Relaxed structures from a DFT study of these cases:
- Mo(CO)6 adsorbed on a full inhibitor layer of ethanol (bound by EtOH → C2H5O* + ½ H2; 5.9 per nm²) on bare Mo(110)
- the reaction [C2H5O]* + Mo(CO)6 → [C2H5O]Mo(CO)5* + CO at a full inhibitor layer of ethanol (bound by EtOH → C2H5O* + ½ H2; 5.9 per nm²) on bare Mo(110)
- Mo(CO)6 adsorbed on a full inhibitor layer of ethanol (bound by EtOH → C2H5O* + ½ H2; 5.9 per nm²), less one molecule per cell, on bare Mo(110)
- the reaction [C2H5O]* + Mo(CO)6 → [C2H5O]Mo(CO)5* + CO at a full inhibitor layer of ethanol (bound by EtOH → C2H5O* + ½ H2; 5.9 per nm²), less one molecule per cell, on bare Mo(110)

They can include metastable forms and reference structures, such as a clean host or a free molecule. Learned potentials proposed many of the starting structures, and made any amorphous part.

A slab (C22H40Mo89O14), relaxed in r2SCAN+rVV10 with the first 44 atoms held:
165
Lattice="12.9631 0 0 -6.1003 11.8623 0 0 0 27.5" pbc="T T F"
Mo 6.482 0 6
Mo 9.15 0.539 6
Mo 11.819 1.078 6
Mo 1.525 1.618 6
Mo 4.194 2.157 6
Mo 6.863 2.696 6
Mo 9.532 3.235 6
Mo -0.762 3.774 6
Mo 1.906 4.314 6
Mo 4.575 4.853 6
Mo 7.244 5.392 6
Mo -3.05 5.931 6
Mo -0.381 6.47 6
Mo 2.288 7.01 6
Mo 4.957 7.549 6
Mo 7.625 8.088 6
Mo -2.669 8.627 6
Mo 0 9.166 6
Mo 2.669 9.706 6
Mo 5.338 10.245 6
Mo -4.957 10.784 6
Mo -2.288 11.323 6
Mo 0 0 8.223
Mo 2.669 0.539 8.223
Mo 5.338 1.078 8.223
Mo 8.007 1.618 8.223
Mo 10.676 2.157 8.223
Mo 0.381 2.696 8.223
Mo 3.05 3.235 8.223
Mo 5.719 3.774 8.223
Mo 8.388 4.314 8.223
Mo -1.906 4.853 8.223
Mo 0.763 5.392 8.223
Mo 3.431 5.931 8.223
Mo 6.1 6.47 8.223
Mo 8.769 7.01 8.223
Mo -1.525 7.549 8.223
Mo 1.144 8.088 8.223
Mo 3.813 8.627 8.223
Mo 6.482 9.166 8.223
Mo -3.813 9.706 8.223
Mo -1.144 10.245 8.223
Mo 1.525 10.784 8.223
Mo 4.194 11.323 8.223
Mo 11.852 1.036 10.418
Mo 4.191 2.174 10.44
Mo 9.507 3.258 10.419
Mo 7.216 5.432 10.41
Mo 2.285 7.004 10.445
Mo -2.679 8.621 10.424
Mo 2.692 9.727 10.432
Mo -4.942 10.762 10.44
Mo 6.505 0.042 10.482
Mo 9.159 0.537 10.52
Mo 1.535 1.595 10.476
Mo 6.874 2.719 10.481
Mo -0.765 3.765 10.475
Mo 1.887 4.295 10.456
Mo 4.569 4.875 10.469
Mo -3.05 5.943 10.46
Mo -0.379 6.442 10.47
Mo 4.946 7.575 10.476
Mo 7.621 8.086 10.464
Mo 0.001 9.153 10.451
Mo 5.363 10.255 10.478
Mo -2.258 11.343 10.46
Mo -1.152 10.226 12.542
Mo 2.695 0.468 12.553
Mo 10.759 2.129 12.571
Mo 3.157 3.225 12.633
Mo 5.72 3.746 12.568
Mo 8.331 4.465 12.631
Mo 3.38 5.822 12.579
Mo 8.792 7.083 12.576
Mo 1.149 8.097 12.564
Mo 3.818 8.612 12.576
Mo 6.489 9.22 12.626
Mo -3.683 9.735 12.579
Mo 5.419 1.187 12.748
Mo 0.425 2.708 12.713
Mo -1.996 4.821 12.669
Mo 0.791 5.406 12.654
Mo 6.195 6.548 12.708
Mo -1.511 7.547 12.68
Mo 1.475 10.69 12.661
Mo -6.089 11.853 12.716
Mo 4.117 11.296 12.774
Mo 8.131 1.676 12.87
C 9.514 3.156 13.984
O -0.347 4.345 14.032
O 4.447 6.995 13.976
O -0.191 11.332 14.029
C 8.678 0.17 14.145
C 11.877 1.292 14.091
O 3.601 1.603 14.112
O 6.699 4.854 14.074
O -3.106 8.079 14.146
O 0.083 7.187 14.156
O 9.584 4.468 14.349
O 6.619 10.388 14.325
O 0.209 1.367 14.415
O 2.593 10.734 14.437
H -4.423 10.59 15.031
H -0.671 8.706 15.278
Mo 10.064 1.492 15.359
C 6.572 4.397 15.439
C -0.547 4.513 15.446
C 4.235 6.924 15.4
H 8.452 7.363 15.431
C -3.434 7.549 15.447
C 7.554 10.227 15.38
H 2.064 1.378 15.452
C 3.151 1.467 15.481
H 7.049 3.415 15.481
H -2.947 6.573 15.544
H 3.173 6.729 15.537
C -0.111 7.785 15.45
C -0.256 11.138 15.459
H 5.504 4.259 15.617
H -0.993 5.494 15.582
H 1.869 8.636 15.632
H 4.153 9.064 15.626
H 7.644 9.155 15.569
H 5.836 1.402 15.715
H -1.295 3.777 15.739
H 0.432 10.333 15.703
H -1.278 10.813 15.682
H 3.316 3.579 15.824
H 1.506 5.013 15.814
H 4.784 6.065 15.779
H 3.554 0.532 15.878
H -0.752 7.123 16.032
H 5.735 8.354 15.956
H 1.081 3.319 16.113
C 4.66 8.202 16.066
C 6.219 0.517 16.225
C 0.734 4.346 16.206
C 1.152 8.061 16.223
H 7.297 0.624 16.297
C 3.554 2.645 16.339
H 6.805 6.357 16.31
H -3.178 9.511 16.321
C 7.178 5.34 16.446
H 8.263 5.337 16.373
H 0.249 0.157 16.485
H 4.613 2.639 16.585
H 1.614 7.138 16.566
C -3.085 8.466 16.611
C 7.151 10.947 16.644
C 3.737 11.788 16.555
C 11.406 1.906 16.742
C 8.953 2.377 16.739
H -2.079 8.311 16.992
H 6.174 10.61 16.993
H 4.417 8.177 17.131
H 0.905 8.649 17.112
H 5.798 0.479 17.232
H 2.99 2.619 17.275
H 0.574 4.554 17.266
O 3.506 10.932 17.3
H 6.907 5.006 17.449
H -3.781 8.285 17.433
H -5.079 10.741 17.429
O -0.837 2.075 17.636
O 8.446 2.887 17.649

A slab (C22H40Mo89O14), relaxed in r2SCAN+rVV10 with the first 44 atoms held:
165
Lattice="12.9631 0 0 -6.1003 11.8623 0 0 0 27.5" pbc="T T F"
Mo 6.482 0 6
Mo 9.15 0.539 6
Mo 11.819 1.078 6
Mo 1.525 1.618 6
Mo 4.194 2.157 6
Mo 6.863 2.696 6
Mo 9.532 3.235 6
Mo -0.762 3.774 6
Mo 1.906 4.314 6
Mo 4.575 4.853 6
Mo 7.244 5.392 6
Mo -3.05 5.931 6
Mo -0.381 6.47 6
Mo 2.288 7.01 6
Mo 4.957 7.549 6
Mo 7.625 8.088 6
Mo -2.669 8.627 6
Mo 0 9.166 6
Mo 2.669 9.706 6
Mo 5.338 10.245 6
Mo -4.957 10.784 6
Mo -2.288 11.323 6
Mo 0 0 8.223
Mo 2.669 0.539 8.223
Mo 5.338 1.078 8.223
Mo 8.007 1.618 8.223
Mo 10.676 2.157 8.223
Mo 0.381 2.696 8.223
Mo 3.05 3.235 8.223
Mo 5.719 3.774 8.223
Mo 8.388 4.314 8.223
Mo -1.906 4.853 8.223
Mo 0.763 5.392 8.223
Mo 3.431 5.931 8.223
Mo 6.1 6.47 8.223
Mo 8.769 7.01 8.223
Mo -1.525 7.549 8.223
Mo 1.144 8.088 8.223
Mo 3.813 8.627 8.223
Mo 6.482 9.166 8.223
Mo -3.813 9.706 8.223
Mo -1.144 10.245 8.223
Mo 1.525 10.784 8.223
Mo 4.194 11.323 8.223
Mo 11.841 1.055 10.436
Mo 4.183 2.166 10.431
Mo 9.507 3.273 10.405
Mo 7.225 5.424 10.429
Mo 2.29 7.003 10.438
Mo -2.672 8.616 10.435
Mo 2.678 9.73 10.45
Mo -2.266 11.318 10.431
Mo 6.488 0.03 10.465
Mo 9.15 0.549 10.513
Mo 1.518 1.579 10.492
Mo 6.87 2.724 10.456
Mo -0.768 3.762 10.481
Mo 1.882 4.276 10.48
Mo 4.587 4.879 10.454
Mo -3.044 5.944 10.468
Mo -0.371 6.441 10.466
Mo 4.947 7.582 10.473
Mo 7.627 8.08 10.465
Mo -0.004 9.144 10.461
Mo 5.352 10.258 10.48
Mo -4.939 10.754 10.452
Mo 2.667 0.513 12.579
Mo 5.432 1.106 12.606
Mo 10.679 2.204 12.571
Mo 3.158 3.285 12.593
Mo 5.698 3.699 12.579
Mo 8.389 4.387 12.641
Mo 0.811 5.389 12.608
Mo 3.384 5.853 12.57
Mo 8.79 7.073 12.581
Mo 1.133 8.099 12.601
Mo 3.803 8.609 12.572
Mo 6.484 9.175 12.628
Mo -3.689 9.759 12.589
Mo -1.176 10.261 12.565
Mo -1.916 4.836 12.689
Mo 6.195 6.524 12.695
Mo -1.499 7.529 12.695
Mo 1.441 10.665 12.701
Mo 6.831 11.771 12.714
Mo 8.098 1.634 12.772
Mo 0.419 2.613 12.832
Mo 4.138 11.346 12.803
C 11.561 0.961 14.026
O 2.215 2.08 14.048
O 6.705 4.827 14.046
O 4.431 7.002 13.993
C 8.632 0.18 14.124
C 9.628 3.271 14.098
O -0.258 4.376 14.099
O -3.111 8.098 14.137
O -0.34 11.42 14.097
O 0.048 7.345 14.242
O 6.633 10.292 14.338
O -0.117 1.195 14.375
O 9.628 4.576 14.398
O 2.646 10.736 14.402
H -4.441 10.539 15.106
H -0.863 8.825 15.293
H 4.284 0.074 15.41
Mo 9.905 1.525 15.372
C 6.524 4.423 15.423
H -1.113 5.652 15.426
C 4.127 6.976 15.403
H 8.454 7.339 15.401
C -3.439 7.556 15.438
C 7.53 10.164 15.423
C 2.289 1.895 15.482
H 6.99 3.44 15.518
C -0.544 4.727 15.472
H -2.928 6.596 15.534
H 3.045 6.858 15.477
C -0.174 8.001 15.494
H 1.68 9.118 15.54
C -0.818 11.492 15.457
H 4.38 2.361 15.628
H 5.449 4.305 15.573
H 4.136 9.12 15.612
H 7.634 9.098 15.634
H 2.396 0.821 15.666
H 1.431 5.497 15.79
H 4.596 6.09 15.834
H -0.933 10.476 15.835
H 6.403 1.401 15.939
H 1.328 2.188 15.901
H 3.302 3.742 15.868
H -1.209 3.958 15.857
H 5.672 8.341 16.001
C 3.432 2.675 16.068
H -0.698 7.295 16.143
C 4.589 8.24 16.074
H 6.742 6.41 16.222
C 1.059 8.51 16.198
C 0.687 4.901 16.321
H -3.086 9.512 16.307
C 6.202 0.412 16.352
C 7.107 5.399 16.411
H 8.194 5.389 16.372
H 0.116 0.097 16.473
H 1.055 11.766 16.477
C 11.345 1.98 16.639
H 1.127 3.951 16.607
H 1.654 7.696 16.609
C -3.133 8.47 16.621
C 3.591 11.856 16.649
C 7.059 10.894 16.659
C 8.839 2.442 16.776
H 0.753 9.142 17.037
H 6.085 10.524 16.981
H 3.474 2.523 17.15
H -2.195 8.223 17.113
H 4.309 8.233 17.13
H 0.415 5.421 17.243
H 5.738 0.528 17.334
H 6.804 5.106 17.418
H -3.927 8.384 17.365
O 3.425 11.029 17.439
O -0.822 2.154 17.469
H -5.191 10.735 17.473
O 8.347 2.949 17.696

A slab (C22H40Mo89O14), relaxed in r2SCAN+rVV10 with the first 44 atoms held:
165
Lattice="12.9631 0 0 -6.1003 11.8623 0 0 0 27.5" pbc="T T F"
Mo 6.482 0 6
Mo 9.15 0.539 6
Mo 11.819 1.078 6
Mo 1.525 1.618 6
Mo 4.194 2.157 6
Mo 6.863 2.696 6
Mo 9.532 3.235 6
Mo -0.762 3.774 6
Mo 1.906 4.314 6
Mo 4.575 4.853 6
Mo 7.244 5.392 6
Mo -3.05 5.931 6
Mo -0.381 6.47 6
Mo 2.288 7.01 6
Mo 4.957 7.549 6
Mo 7.625 8.088 6
Mo -2.669 8.627 6
Mo 0 9.166 6
Mo 2.669 9.706 6
Mo 5.338 10.245 6
Mo -4.957 10.784 6
Mo -2.288 11.323 6
Mo 0 0 8.223
Mo 2.669 0.539 8.223
Mo 5.338 1.078 8.223
Mo 8.007 1.618 8.223
Mo 10.676 2.157 8.223
Mo 0.381 2.696 8.223
Mo 3.05 3.235 8.223
Mo 5.719 3.774 8.223
Mo 8.388 4.314 8.223
Mo -1.906 4.853 8.223
Mo 0.763 5.392 8.223
Mo 3.431 5.931 8.223
Mo 6.1 6.47 8.223
Mo 8.769 7.01 8.223
Mo -1.525 7.549 8.223
Mo 1.144 8.088 8.223
Mo 3.813 8.627 8.223
Mo 6.482 9.166 8.223
Mo -3.813 9.706 8.223
Mo -1.144 10.245 8.223
Mo 1.525 10.784 8.223
Mo 4.194 11.323 8.223
Mo 6.485 0.023 10.439
Mo 6.869 2.733 10.433
Mo 9.494 3.275 10.399
Mo 4.585 4.877 10.444
Mo 7.224 5.424 10.429
Mo 2.294 6.998 10.432
Mo -2.66 8.62 10.445
Mo -0.004 9.121 10.432
Mo -4.933 10.759 10.447
Mo -2.274 11.306 10.447
Mo 9.158 0.558 10.503
Mo 11.837 1.057 10.451
Mo 1.503 1.582 10.496
Mo 4.173 2.138 10.464
Mo -0.78 3.757 10.483
Mo 1.878 4.275 10.475
Mo -3.046 5.948 10.471
Mo -0.373 6.445 10.474
Mo 4.949 7.58 10.473
Mo 7.627 8.075 10.458
Mo 2.679 9.727 10.456
Mo 5.359 10.268 10.495
Mo 5.423 1.175 12.599
Mo 10.62 2.245 12.561
Mo 3.134 3.299 12.586
Mo 5.686 3.729 12.572
Mo 8.384 4.368 12.643
Mo 0.811 5.383 12.578
Mo 3.375 5.853 12.574
Mo 8.792 7.048 12.587
Mo 1.122 8.084 12.628
Mo 3.814 8.595 12.567
Mo 6.494 9.156 12.64
Mo -3.749 9.667 12.56
Mo -1.142 10.332 12.584
Mo 1.447 10.636 12.568
Mo 2.71 0.424 12.711
Mo 7.983 1.567 12.743
Mo -1.915 4.859 12.697
Mo 6.177 6.518 12.687
Mo -1.504 7.577 12.72
Mo 6.918 11.707 12.7
Mo 0.395 2.59 12.786
Mo 4.129 11.367 12.863
C 11.52 0.93 13.947
O 2.154 2.127 14.036
O 6.699 4.826 14.049
O 4.409 6.999 14.005
O 4.421 0.006 14.084
C 8.543 0.135 14.099
C 9.632 3.283 14.105
O -0.272 4.441 14.124
O -3.135 8.09 14.167
O -0.166 1.172 14.311
O -0.028 7.56 14.303
O 9.616 4.574 14.415
O 6.612 10.295 14.352
O 2.536 10.688 14.362
H -4.474 10.512 15.165
Mo 9.83 1.482 15.316
H -1.137 5.823 15.346
H 8.317 7.283 15.263
H -0.688 9.248 15.262
C 6.459 4.407 15.414
C 4.09 6.997 15.411
C -3.572 7.458 15.397
C 2.06 2.173 15.479
H 6.879 3.403 15.507
H 5.376 4.33 15.527
C -0.609 4.878 15.467
H -3.096 6.479 15.452
H 3.003 6.919 15.477
C -0.199 8.298 15.511
C 7.484 10.156 15.458
C -1.618 11.687 15.516
H 4.185 9.141 15.591
H 1.104 2.626 15.725
H 3.185 3.974 15.724
H 1.813 9.068 15.65
H 7.564 9.09 15.676
H -1.943 10.662 15.716
H 0.493 11.256 15.676
H 2.01 1.143 15.836
H 6.189 1.1 15.824
H 4.168 2.51 15.79
H 1.397 5.545 15.823
H -1.312 4.15 15.869
H 4.525 6.101 15.858
H 3.752 0.489 15.971
H 5.675 8.304 16.036
C 5.855 0.09 16.073
C 3.208 2.94 16.077
H -0.887 7.722 16.133
C 4.587 8.249 16.079
H 6.694 6.368 16.271
C 1.076 8.563 16.273
C 0.579 5.08 16.375
C 7.043 5.347 16.436
H 8.131 5.324 16.412
H 0.063 0.102 16.484
H -3.314 9.312 16.507
C 11.279 1.983 16.558
C 3.489 11.821 16.605
C 8.749 2.385 16.713
H 1.504 7.646 16.673
C -3.336 8.239 16.684
C 6.994 10.899 16.679
H 0.926 4.158 16.832
H 6.009 10.542 16.983
H 4.276 8.268 17.126
H 0.859 9.222 17.117
H 3.13 2.939 17.168
H 0.287 5.751 17.186
H -2.412 7.958 17.185
H -0.269 11.853 17.161
O -0.876 2.196 17.365
H 6.723 5.03 17.43
H 8.807 8.037 17.377
O 3.289 11.019 17.41
H -5.275 10.739 17.509
O 8.229 2.861 17.633

A slab (C16H40Mo88O8), relaxed in r2SCAN+rVV10 with the first 44 atoms held:
152
Lattice="12.9631 0 0 -6.1003 11.8623 0 0 0 25" pbc="T T F"
Mo 6.482 0 6
Mo 9.15 0.539 6
Mo 11.819 1.078 6
Mo 1.525 1.618 6
Mo 4.194 2.157 6
Mo 6.863 2.696 6
Mo 9.532 3.235 6
Mo -0.762 3.774 6
Mo 1.906 4.314 6
Mo 4.575 4.853 6
Mo 7.244 5.392 6
Mo -3.05 5.931 6
Mo -0.381 6.47 6
Mo 2.288 7.01 6
Mo 4.957 7.549 6
Mo 7.625 8.088 6
Mo -2.669 8.627 6
Mo 0 9.166 6
Mo 2.669 9.706 6
Mo 5.338 10.245 6
Mo -4.957 10.784 6
Mo -2.288 11.323 6
Mo 0 0 8.223
Mo 2.669 0.539 8.223
Mo 5.338 1.078 8.223
Mo 8.007 1.618 8.223
Mo 10.676 2.157 8.223
Mo 0.381 2.696 8.223
Mo 3.05 3.235 8.223
Mo 5.719 3.774 8.223
Mo 8.388 4.314 8.223
Mo -1.906 4.853 8.223
Mo 0.763 5.392 8.223
Mo 3.431 5.931 8.223
Mo 6.1 6.47 8.223
Mo 8.769 7.01 8.223
Mo -1.525 7.549 8.223
Mo 1.144 8.088 8.223
Mo 3.813 8.627 8.223
Mo 6.482 9.166 8.223
Mo -3.813 9.706 8.223
Mo -1.144 10.245 8.223
Mo 1.525 10.784 8.223
Mo 4.194 11.323 8.223
Mo 9.135 0.545 10.431
Mo 6.87 2.714 10.441
Mo 9.535 3.234 10.442
Mo 7.636 8.082 10.447
Mo 2.663 9.717 10.438
Mo 0.366 11.858 10.435
Mo 11.811 1.068 10.465
Mo 1.52 1.603 10.462
Mo 4.17 2.146 10.467
Mo -0.772 3.765 10.464
Mo 1.88 4.301 10.487
Mo 4.595 4.871 10.463
Mo 7.254 5.396 10.457
Mo -3.039 5.937 10.469
Mo -0.375 6.468 10.488
Mo 2.304 7.023 10.457
Mo 4.969 7.555 10.483
Mo -2.678 8.627 10.452
Mo -0.006 9.137 10.453
Mo 5.328 10.239 10.464
Mo -4.964 10.794 10.455
Mo -2.292 11.308 10.473
Mo 8.016 1.584 12.546
Mo -0.006 0.017 12.622
Mo 5.436 1.165 12.601
Mo 10.633 2.076 12.574
Mo 3.135 3.311 12.609
Mo 5.676 3.698 12.607
Mo 8.419 4.392 12.63
Mo -1.961 4.739 12.593
Mo 0.814 5.428 12.585
Mo 3.364 5.851 12.603
Mo 8.782 7.01 12.6
Mo 6.487 9.185 12.617
Mo -3.815 9.68 12.621
Mo -1.147 10.336 12.594
Mo 1.562 10.761 12.557
Mo 4.18 11.223 12.649
Mo 2.597 0.457 12.712
Mo 0.299 2.581 12.707
Mo 6.169 6.579 12.708
Mo -1.516 7.602 12.701
Mo 1.13 8.161 12.651
Mo 3.732 8.554 12.665
O 2.042 2.178 14.043
O 4.419 0.03 14.076
O -0.302 4.334 14.052
O 6.791 4.678 14.118
O 4.425 6.963 14.062
O -3.243 8.159 14.143
O 5.798 10.759 14.104
O -0.083 7.525 14.312
H -0.756 9.228 15.243
H -1.574 5.394 15.26
H 8.201 7.452 15.308
H 7.2 3.099 15.354
C 6.805 4.117 15.44
C -0.824 4.599 15.369
C -3.742 7.832 15.447
C 1.946 2.158 15.473
C 4.265 6.766 15.471
C -0.274 8.274 15.506
C 6.033 11.114 15.481
H 0.582 11.202 15.452
C -1.49 11.824 15.499
H 6.897 11.79 15.506
H 10.671 0.828 15.556
H 6.449 1.079 15.589
H 1.726 9.059 15.582
H 0.932 2.467 15.743
H -1.347 3.693 15.699
H 4.763 5.829 15.735
H 3.194 6.652 15.667
H 2.06 1.118 15.8
H 3.987 2.752 15.777
H 5.77 4.043 15.795
H 2.844 4.086 15.764
H -3.132 7.016 15.85
H -1.897 10.868 15.831
C 6.056 0.111 15.907
H 0.922 5.724 15.859
H 4.324 8.854 15.95
H -4.22 9.878 15.869
H 4.016 0.751 15.958
H 8.669 5.005 16.01
H 5.901 8.044 16.003
H 6.309 10.202 16.018
H 3.949 11.111 16.035
C 2.988 3.056 16.095
H -0.969 7.716 16.148
C 4.82 11.769 16.093
C 4.838 7.933 16.235
C 1.018 8.551 16.246
C 7.649 4.926 16.393
C 0.233 5.041 16.357
C -3.762 9.023 16.375
H 7.245 5.93 16.533
H 1.478 7.632 16.609
H -2.759 9.299 16.7
H 0.798 4.21 16.772
H 6.133 0.035 16.996
H 11.113 0.146 17.142
H 0.82 9.195 17.106
H 2.93 3.015 17.187
H -0.24 5.573 17.186
H 4.721 7.784 17.311
H -4.352 8.786 17.265
H 7.679 4.428 17.366
